Relaxed surfaces of Nb8ZnBe3Mn12 (P2/m)

Miller indices refer to the conventional cell with roughly a = 8.2 Å, b = 4.7 Å, c = 7.7 Å, beta = 90.1°. A slab's termination, or an adsorbate's site, needn't be the most stable one. Unless it was free, the lattice is the bulk crystal's, which may come from another functional.

A (111) slab (9 Be, 36 Mn, 24 Nb and 3 Zn atoms), relaxed in PBEsol with the first 24 atoms held:
72
Lattice="9.1335 0 0 2.4159 9.0909 0 0 0 25.0327" pbc="T T F"
Nb 5.933 3.259 11.002
Mn 3.193 4.024 11.028
Nb 7.15 7.862 11.036
Mn 4.431 8.561 11.085
Be 8.863 0.078 11.39
Be 10.071 4.624 11.39
Mn 6.576 0.686 11.694
Nb 3.858 1.385 11.743
Mn 7.815 5.223 11.751
Nb 5.075 5.988 11.777
Nb 8.434 2.621 12.36
Nb 9.647 7.176 12.368
Mn 1.407 0.846 12.892
Mn 1.947 3.104 12.889
Mn 2.573 5.441 12.889
Mn 3.218 7.664 12.898
Zn 4.295 3.73 13.195
Be 5.503 8.276 13.195
Mn 6.016 2.019 13.502
Mn 6.643 4.356 13.502
Mn 7.183 6.615 13.499
Mn 7.788 8.887 13.493
Nb 8.076 0.284 14.022
Nb 9.289 4.84 14.031
Nb 8.311 5.053 7.528
Nb 7.123 0.572 7.631
Mn 5.498 5.813 7.596
Mn 4.448 1.274 7.67
Be 2.044 1.881 7.92
Be 3.187 6.472 7.894
Mn 8.952 2.601 8.089
Mn 10.056 6.943 8.098
Nb 6.205 3.187 8.225
Nb 7.45 7.796 8.238
Nb 1.79 4.385 8.697
Nb 2.957 8.96 8.778
Mn 3.188 0.328 9.239
Mn 3.803 2.658 9.237
Mn 4.331 4.888 9.182
Mn 4.971 7.265 9.183
Be 5.486 0.972 9.622
Zn 6.692 5.531 9.626
Mn 7.78 1.568 9.896
Mn 8.437 3.811 9.865
Mn 9.066 6.134 9.852
Mn 9.604 8.408 9.888
Nb 1.354 2.077 10.409
Nb 2.566 6.625 10.406
Nb 4.681 6.1 14.638
Nb 3.461 1.487 14.653
Mn 0.8 2.234 14.717
Mn 2.011 6.768 14.731
Be 7.662 2.828 14.958
Be 8.883 7.377 14.967
Mn 6.623 7.977 15.268
Mn 5.426 3.431 15.44
Nb 3.862 8.691 15.511
Nb 2.677 4.192 15.563
Nb 6.058 0.804 15.904
Nb 7.26 5.397 15.911
Mn 8.579 1.24 16.414
Mn 9.259 3.735 16.405
Mn 9.899 5.88 16.461
Mn 10.501 8.175 16.468
Be 3.106 6.492 16.763
Mn 4.349 2.279 16.926
Mn 4.953 4.98 16.913
Mn 3.643 0.152 17.04
Mn 5.413 7.111 17.025
Zn 1.827 1.941 17.064
Nb 7.178 2.97 17.437
Nb 8.122 7.568 17.416
